Relaxed structures: amorphous Si95Zr5 oxynitride with 59% N

A learned potential made each cell by melting and quenching, and DFT then relaxed it at 0 K.

A cell of the glass, with its volume free (N36O24Si37Zr2), relaxed in r2SCAN+rVV10:
99
Lattice="10.689 0 0 0 10.689 0 0 0 10.689" pbc="T T T"
N 0.28 3.854 0.042
O 2.602 0.958 0.121
Si 8.352 6.944 0.237
N 6.516 1.137 0.319
N 9.523 5.831 0.613
O 8.072 3.48 0.707
N 9.723 10.161 0.734
N 5.239 9.331 0.788
N 2.914 4.555 0.868
N 4.952 6.438 0.867
Si 6.778 2.655 1.185
N 5.181 3.357 1.165
Si 1.395 3.867 1.309
O 0.355 7.798 1.318
Si 5.633 0.174 1.488
Si 4.737 7.95 1.624
Si 2.449 0.833 1.745
O 7.836 7.498 1.699
Si 3.568 5.862 1.827
Si 10.561 6.338 1.84
N 3.082 7.56 1.936
Si 0.136 9.323 1.855
N 1.338 2.253 2.085
N 4.194 0.909 2.227
N 1.732 9.985 2.221
Si 8.779 10.552 2.169
N 0.982 5.149 2.411
N 9.008 1.469 2.683
Si 4.818 2.492 2.72
N 6.987 10.443 2.74
N 6.539 2.322 2.878
Si 10.571 2.115 3.092
N 5.466 8.013 3.122
Si 2.363 8.557 3.081
N 9.696 9.442 3.129
Si 8.088 6.904 3.222
N 9.625 6.236 3.335
N 4.093 5.612 3.501
O 10.066 3.53 3.74
O 1.026 7.853 3.811
Si 6.458 9.172 3.82
Si 7.587 1.324 3.929
O 3.82 2.965 3.908
Si 0.036 5.004 3.886
O 6.93 5.891 3.877
Si 5.382 6.559 4.075
O 0.551 1.301 4.335
N 7.799 8.229 4.312
N 3.011 8.734 4.695
Si 9.101 9.266 4.855
N 8.705 0.269 5.035
Zr 3.114 4.508 4.973
O 5.597 9.765 5.068
N 1.097 5.12 5.215
O 6.67 1.699 5.287
Si 1.422 8.368 5.337
Si 10.331 0.59 5.44
Si 4.481 8.643 5.591
N 5.336 7.142 5.67
N 0.272 9.659 5.711
Zr 7.565 6.947 6.305
N 8.854 8.51 6.537
O 8.059 3.353 6.611
N 9.387 5.69 6.586
Si 6.78 2.386 6.744
Si 0.398 5.742 6.686
N 0.866 7.467 6.735
O 10.561 1.32 6.841
O 3.463 4.667 6.899
O 5.385 3.168 7.025
O 3.872 9.104 6.988
Si 10.4 8.762 7.167
Si 8.469 4.622 7.548
O 7.113 5.548 7.668
Si 4.373 3.939 8.036
O 0.893 4.773 7.964
N 2.388 0.453 8.112
Si 0.638 0.653 8.103
O 6.991 1.613 8.158
Si 3.6 10.004 8.261
N 10.503 9.841 8.563
N 5.18 10.434 8.922
N 0.822 2.077 9.007
Si 0.24 3.677 9.013
N 9.226 4.043 8.969
N 3.599 2.89 9.233
Si 6.614 0.587 9.332
O 5.663 7.678 9.277
Si 2.452 1.669 9.361
N 4.922 4.875 9.373
O 7.887 10.276 9.376
O 3.332 8.91 9.48
Si 4.929 9.011 9.842
Si 9.294 9.645 9.83
O 8.914 8.051 9.897
Si 5.678 6.218 10.028
O 7.26 5.984 10.254
Si 4.168 3.863 10.581
Si 9.286 4.283 10.671

A cell of the glass, with its volume free (N36O26Si38Zr2), relaxed in r2SCAN+rVV10:
102
Lattice="10.724 0 0 0 10.724 0 0 0 10.724" pbc="T T T"
O 5.685 10.332 0.054
O 9.234 1.684 0.166
O 7.921 9.701 0.239
N 1.721 9.775 0.293
Si 9.327 7.601 0.407
Si 2.338 0.663 0.483
Si 3.204 6.487 0.514
N 1.6 5.781 0.58
O 10.599 3.764 0.721
Si 7.946 5.637 0.656
N 9.639 5.992 0.952
O 4.449 5.585 1.106
Si 10.252 2.293 1.242
N 1.068 1.58 1.264
Si 6.727 10.158 1.352
Si 0.289 5.132 1.489
N 3.262 7.831 1.543
N 3.491 1.004 1.706
O 2.858 3.63 1.72
Si 1.944 8.91 1.792
O 7.079 0.923 1.865
O 9.025 8.326 1.879
Si 2.319 2.228 2.236
N 7.319 6.111 2.245
Si 3.995 4.619 2.303
N 9.352 2.385 2.734
N 6.479 8.98 2.669
O 5.206 3.722 2.828
Si 7.766 7.771 2.766
Si 7.918 1.479 3.142
N 1.195 7.8 3.052
N 2.1 10.005 3.111
N 0.562 4.474 3.195
Si 2.927 7.245 3.189
Si 3.332 0.413 3.304
N 3.137 5.567 3.452
O 8.259 0.082 3.898
N 2.369 1.743 3.875
Si 9.973 3.542 3.895
Si 7.619 5.635 3.906
Si 5.361 9.126 4.034
N 4.802 0.075 4.155
O 8.751 4.534 4.225
N 3.95 8.154 4.193
Si 1.057 9.151 4.2
N 6.87 2.199 4.262
Si 5.825 3.554 4.329
Si 1.812 4.937 4.378
N 8.106 7.223 4.379
O 10.414 9.922 4.676
N 6.258 5.125 4.809
Si 5.647 1.251 5.168
Si 1.535 2.232 5.259
N 10.613 2.779 5.287
O 1.392 6.174 5.301
Si 8.994 10.483 5.294
N 4.821 2.726 5.428
N 2.285 3.739 5.529
N 1.837 8.974 5.715
N 5.595 8.711 5.767
Si 3.703 8.717 5.909
Si 8.592 7.644 6.014
N 8.213 9.298 6.18
Zr 5.589 6.363 6.347
N 8.856 1.116 6.39
Si 3.707 3.509 6.433
O 10.135 7.479 6.449
N 1.156 1.038 6.544
N 6.265 0.544 6.629
Si 10.312 1.868 6.738
Si 6.647 9.548 6.836
O 3.554 10.168 6.845
O 3.58 7.405 6.863
Si 1.914 10.248 6.906
Zr 1.278 7.124 6.967
N 4.21 4.95 7.106
N 7.561 6.827 7.095
Si 7.466 1.479 7.443
O 3.402 2.388 7.582
O 7.112 3.039 8.018
O 1.387 9.282 8.232
O 9.994 2.292 8.315
O 0.794 5.88 8.487
N 6.612 8.889 8.495
Si 7.137 7.172 8.733
Si 4.414 5.256 8.768
N 6.051 5.768 8.755
N 7.792 0.658 8.914
Si 3.368 2.712 9.167
Si 6.469 4.032 9.215
O 10.464 0.017 9.367
Si 9.363 1.183 9.387
O 2.122 3.749 9.413
N 4.789 3.668 9.501
N 3.269 6.241 9.538
Si 1.756 5.32 9.638
Si 0.658 9.491 9.717
Si 6.934 10.088 9.682
O 2.928 1.287 9.825
O 10.467 8.245 10.181
N 7.908 7.03 10.272
O 7.407 4.294 10.565

A cell of the glass, with its volume free (N36O26Si38Zr2), relaxed in r2SCAN+rVV10:
102
Lattice="10.7098 0 0 0 10.7098 0 0 0 10.7098" pbc="T T T"
Si 5.96 2.183 0.097
Si 9.652 5.683 0.336
O 5.789 6.431 0.306
N 4.401 1.399 0.398
N 10.01 9.582 0.462
Si 1.053 9.485 0.567
N 2.3 10.468 0.63
N 1.329 7.814 0.708
O 1.986 3.088 0.784
N 8.046 5.323 0.92
Si 3.956 10.436 1.012
N 4.845 8.836 1.076
Si 3.314 2.398 1.38
Zr 8.75 1.762 1.722
N 6.716 2.177 1.724
N 10.14 6.224 1.905
O 4.357 3.46 2.064
Si 9.457 9.329 2.095
Si 8.458 6.417 2.209
N 8.222 8.15 2.2
Si 0.748 7.254 2.261
N 10.242 2.832 2.609
O 8.891 0.008 2.673
N 4.375 10.511 2.705
N 2.596 1.649 2.76
Si 5.625 2.871 2.923
O 4.873 6.243 2.944
Si 4.845 8.91 2.925
O 1.958 6.424 2.953
N 0.091 8.736 3.067
Si 1.073 2.162 3.23
O 6.347 4.1 3.688
N 7.619 6.3 3.729
Si 3.414 6.503 3.722
Si 3.696 0.831 3.825
Si 7.661 8.061 3.846
O 6.246 8.828 3.835
Si 6.037 5.684 4.017
N 3.609 8.201 4.019
O 0.556 0.871 4.131
Si 10.197 3.706 4.12
N 1.178 3.534 4.239
N 4.932 1.973 4.293
O 9.757 5.2 4.514
N 3.392 5.265 4.905
Si 10.441 8.94 4.853
N 8.997 7.894 5.008
O 3.088 10.654 5.068
N 9.391 2.564 5.16
Si 2.868 9.042 5.342
Si 2.047 4.338 5.379
Si 8.778 6.157 5.425
Si 10.392 1.152 5.47
N 5.838 6.321 5.534
O 1.242 8.669 5.478
N 9.738 10.3 5.801
Si 5.375 2.374 5.907
O 7.865 4.676 6.154
O 1.073 5.328 6.235
Si 4.629 5.414 6.184
N 7.022 2.034 6.376
Si 8.333 3.043 6.363
O 5.098 3.862 6.444
O 2.557 3.297 6.627
O 0.571 1.692 6.668
O 3.582 8.713 6.816
N 4.896 1.213 7.085
N 9.203 6.283 7.191
Si 8.932 10.154 7.359
N 7.176 10.156 7.491
N 3.845 6.015 7.566
Si 6.499 1.06 7.696
Si 1.731 2.139 7.678
Si 8.25 5.015 7.833
N 8.79 3.407 8.023
Zr 2.02 5.097 7.977
Si 3.988 7.628 8.04
Si 3.892 0.442 8.135
O 9.198 0.882 8.115
N 2.353 0.737 8.318
Si 9.995 7.269 8.33
N 9.516 8.917 8.382
O 0.897 6.971 8.513
Si 6.352 9.348 8.721
N 1.355 3.29 8.825
N 5.478 7.922 8.818
O 7.232 5.402 9.004
O 5 10.361 9.029
Si 8.589 2.052 9.091
N 6.883 1.659 9.334
O 2.998 7.963 9.321
Si 1.876 7.04 10.022
N 9.456 6.996 9.952
Si 8.95 8.686 10.047
N 2.158 5.428 10.134
N 7.253 8.962 10.177
Si 1.312 3.979 10.336
O 9.255 1.995 10.545
O 5.853 3.812 10.522
Si 6.698 5.184 10.549
O 10.445 4.398 10.554
Si 5.765 7.984 10.595

A cell of the glass, with its volume free (N36O24Si37Zr2), relaxed in r2SCAN+rVV10:
99
Lattice="10.5738 0 0 0 10.5738 0 0 0 10.5738" pbc="T T T"
Si 9.721 8.649 0.03
Si 7.273 9.91 0.055
N 8.818 2.737 0.29
Si 7.099 2.305 0.356
Si 7.378 7.012 0.404
N 5.8 3.39 0.49
Si 5.465 5.041 0.616
O 9.939 5.353 0.763
O 0.055 9.694 0.84
N 3.374 1.953 0.879
N 3.637 7.415 1.015
O 0.655 2.41 1.08
Si 2.759 5.922 1.125
N 8.736 7.746 1.134
N 3.953 4.737 1.396
Si 4.466 3.065 1.565
N 6.515 6.081 1.557
O 7.595 10.026 1.637
Si 9.753 2.599 1.749
Si 1.963 1.945 1.906
O 7.097 1.98 1.96
O 1.487 5.797 2.181
Si 10.441 5.396 2.32
Si 10.497 10.424 2.298
Si 3.977 8.158 2.485
N 1.516 0.426 2.56
N 9.377 1.117 2.581
O 5.153 9.256 2.595
Si 7.688 0.708 2.691
Si 8.792 7.88 2.845
N 9.947 3.867 2.949
O 2.208 2.983 3.127
N 4.965 2.726 3.159
Si 6.281 6.443 3.261
O 2.728 8.821 3.31
N 9.633 6.486 3.422
N 9.798 9.203 3.354
N 4.6 6.865 3.472
N 7.223 7.89 3.583
Si 2.449 10.338 3.812
N 6.58 0.347 3.968
Si 6.091 9.228 4.02
Si 5.155 1.377 4.3
N 6.407 5.071 4.312
Si 5.143 3.9 4.383
N 3.541 0.799 4.533
Si 3.597 6.185 4.574
Si 9.96 3.598 4.696
N 3.655 4.61 4.852
N 0.339 2.258 5.045
Si 10.27 9.279 4.967
O 1.156 10.181 4.966
Zr 2.557 2.811 5.098
Si 9.786 6.409 5.154
O 2.433 7.027 5.164
O 8.423 3.591 5.302
N 5.299 8.918 5.413
N 5.177 2.633 5.563
N 0.077 5.008 5.567
Si 7.415 4.839 5.708
N 0.026 7.839 5.747
Si 0.302 0.869 5.89
O 8.312 6.21 5.887
O 9.597 10.435 5.921
Si 1.654 7.677 6.426
Si 4.54 8.721 6.801
N 2.684 8.997 6.896
N 1.7 3.581 7.027
N 6.45 4.48 7.109
O 1.295 0.961 7.185
Si 5.798 2.682 7.178
Si 0.705 4.92 7.229
N 6.708 1.309 7.38
N 1.454 6.46 7.612
O 4.651 7.273 7.592
Si 1.085 2.386 8.031
N 4.742 9.731 8.327
O 10.041 2.199 8.355
Si 2.973 9.698 8.439
Si 5.696 0.749 8.563
N 4.524 2.078 8.579
N 10.144 4.73 8.689
Si 6.867 5.073 8.717
O 7.618 3.614 9.051
Si 1.535 7.023 9.216
Si 9.233 3.284 9.257
O 2.555 8.321 9.34
O 1.873 2.629 9.402
O 2.626 0.289 9.467
N 5.514 5.71 9.62
N 7.988 6.2 9.565
Zr 4.66 7.609 9.58
Si 3.244 1.832 9.706
N 10.546 7.45 9.716
Si 9.678 5.94 9.817
O 8.622 9.533 9.773
N 6.514 0.758 10.144
O 2.176 5.855 10.144
O 6.435 8.404 10.477

A cell of the glass, with its volume free (N36O26Si38Zr2), relaxed in r2SCAN+rVV10:
102
Lattice="10.8036 0 0 0 10.8036 0 0 0 10.8036" pbc="T T T"
Si 4.215 6.745 0.345
Si 7.014 0.778 0.524
N 0.739 0.438 0.797
Si 6.607 8.502 0.842
Si 2.529 0.622 0.923
Si 3.863 3.619 0.91
N 5.539 3.555 0.892
N 4.912 8.272 0.904
O 7.652 5.327 0.998
N 7.351 10 1.023
N 1.333 5.089 1.08
Si 10.514 5.233 1.195
N 2.997 2.169 1.593
O 3.906 5.518 1.555
N 6.922 1.602 1.996
O 9.759 6.709 1.95
O 7.27 7.624 2.031
N 3.011 10.128 2.037
O 9.901 4.16 2.224
Si 8.057 6.263 2.254
Si 4.355 9.116 2.307
Si 10.791 0.373 2.356
Si 6.036 3.059 2.505
N 0.223 9.467 2.792
N 9.753 1.601 2.98
Zr 2.441 5.302 3.035
O 3.913 7.804 3.149
Si 10.654 7.808 3.084
O 1.172 6.923 3.169
O 5.474 9.882 3.237
O 1.363 0.735 3.333
Si 8.014 1.655 3.328
Si 2.572 2.081 3.344
Si 1.867 9.889 3.331
Si 10.516 3.202 3.413
N 4.588 3.425 3.413
N 7.412 3.275 3.624
N 1.427 3.385 3.559
N 7.896 5.939 3.931
O 9.718 7.792 4.385
Si 6.498 10.006 4.535
N 7.555 0.596 4.605
N 3.451 1.334 4.63
O 7.249 8.592 4.576
Si 8.051 4.387 4.724
Si 3.351 7.751 4.675
N 2.418 9.208 4.749
N 9.764 3.889 4.823
N 3.199 6.096 4.804
Si 8.225 7.375 4.881
Si 4.375 2.739 5.005
O 4.419 8.13 5.873
N 5.727 2.43 5.967
O 3.461 3.702 5.961
N 5.767 10.458 6.04
Si 6.756 1.072 6.135
Zr 3.688 10.407 6.095
Si 10.771 4.262 6.152
Si 2.982 5.212 6.223
N 7.397 4.548 6.367
N 1.292 5.362 6.385
O 8.22 7.085 6.46
O 0.496 2.915 6.918
Si 6.512 3.294 7.196
N 9.88 5.21 7.307
Si 8.292 5.685 7.307
N 7.563 1.883 7.529
Si 4.34 7.561 7.455
O 3.09 0.72 7.554
N 3.896 5.833 7.58
O 5.929 7.624 7.832
Si 0.558 5.88 7.861
N 3.264 8.641 8.133
O 0.836 7.359 8.423
Si 0.599 3.118 8.546
N 5.559 3.668 8.622
Si 2.252 0.777 8.896
N 7.768 5.848 8.919
O 0.83 10.741 8.883
Si 8.477 1.971 9.028
O 10.009 2.463 9.038
N 1.026 4.727 9.026
Si 4.488 4.965 8.992
O 1.801 2.284 9.175
Si 6.589 7.051 9.187
Si 2.163 7.996 9.229
N 8.24 0.592 10.017
N 7.776 3.239 10.031
N 5.342 6.173 9.995
N 7.292 8.304 10.075
O 3.105 0.381 10.236
Si 6.08 2.969 10.152
N 3.418 4.17 10.162
N 2.753 6.734 10.241
O 5.808 1.357 10.348
Si 8.219 4.871 10.287
Si 2.014 5.17 10.33
Si 8.281 9.719 10.346
Si 0.456 10.08 10.334
O 1.545 8.906 10.441
O 9.836 9.303 10.402
O 9.781 5.168 10.57

A cell of the glass, with its volume free (N36O24Si37Zr2), relaxed in r2SCAN+rVV10:
99
Lattice="10.5137 0 0 0 10.5137 0 0 0 10.5137" pbc="T T T"
N 9.459 6.191 0.114
N 7.359 10.387 0.092
N 7.083 4.221 0.523
Si 8.77 7.615 0.838
N 1.949 9.754 0.96
N 2.913 4.756 1.24
Si 1.053 8.216 1.347
Si 3.401 3.094 1.391
Si 5.935 8.131 1.473
Si 7.239 0.216 1.677
N 7.323 7.136 1.692
N 9.905 8.554 1.792
Si 6.565 3.364 1.929
O 4.943 3.064 1.96
N 7.236 1.815 2.116
N 2.148 2.106 2.082
O 4.678 7.312 2.105
Si 2.142 0.331 2.29
O 9.84 2.309 2.411
N 1.774 7.198 2.359
N 6.176 9.569 2.424
Si 2.189 5.639 2.533
Si 0.798 2.892 2.891
N 0.849 4.601 2.913
Si 7.451 6.036 3.077
N 8.509 10.419 3.108
O 3.531 10.505 3.055
Si 8.56 1.685 3.207
N 7.324 4.272 3.162
Si 10.03 9.445 3.216
O 9.061 6.261 3.396
N 0.836 0.008 3.462
Si 4.538 6.818 3.65
N 3.325 5.634 3.914
Si 7.103 9.606 3.871
Si 10.285 5.339 3.992
N 6.095 6.286 4.145
O 0.826 2.434 4.44
O 7.625 8.245 4.49
O 10.106 8.583 4.588
Si 7.93 3.73 4.709
O 9.483 4.177 4.733
O 4.244 8.112 4.684
Zr 4.357 0.017 4.819
N 8.097 2.053 4.774
Si 0.881 0.934 5.017
O 4.582 2.025 5.052
O 6.423 10.453 5.052
O 0.601 6.003 5.261
O 2.468 0.95 5.532
Si 3.228 5.21 5.581
Si 8.864 8.241 5.566
Si 6.071 5.717 5.793
O 2.527 3.772 5.941
Si 3.335 2.356 6.028
O 4.757 4.792 5.994
N 7.323 4.593 6.065
O 8.869 6.785 6.242
N 10.459 0.765 6.394
Si 4.194 7.859 6.37
Zr 8.148 0.815 6.575
O 8.714 9.369 6.627
Si 10.257 6.052 6.662
N 2.981 6.597 6.664
O 5.657 7.086 6.691
N 4.037 9.49 6.78
N 9.939 4.583 7.448
Si 8.236 4.134 7.459
N 3.655 1.772 7.575
O 8.196 2.523 7.586
Si 3.486 0.075 7.949
N 0.442 7.057 7.859
Si 0.49 0.818 8.011
Si 2.097 6.615 8.155
N 7.032 10.262 8.206
O 0.889 2.367 8.424
N 1.855 10.309 8.517
Si 0.425 3.9 8.69
N 7.589 4.996 8.78
O 9.69 0.336 8.894
O 5.712 3.038 8.912
N 1.886 5.008 8.925
Si 4.396 2.094 9.067
N 3.11 7.798 9.089
Si 8.381 9.936 9.248
N 4.522 0.371 9.407
Si 10.122 7.304 9.372
Si 5.994 10.032 9.517
Si 6.173 4.458 9.574
Si 4.567 7.218 9.643
N 4.718 5.523 9.65
N 8.775 8.342 9.703
Si 1.998 9.197 9.815
O 9.85 3.748 9.94
Si 3.146 4.645 10.057
N 3.469 2.953 10.183
Si 8.589 4.776 10.229
N 0.911 7.962 10.179
N 5.567 8.401 10.297
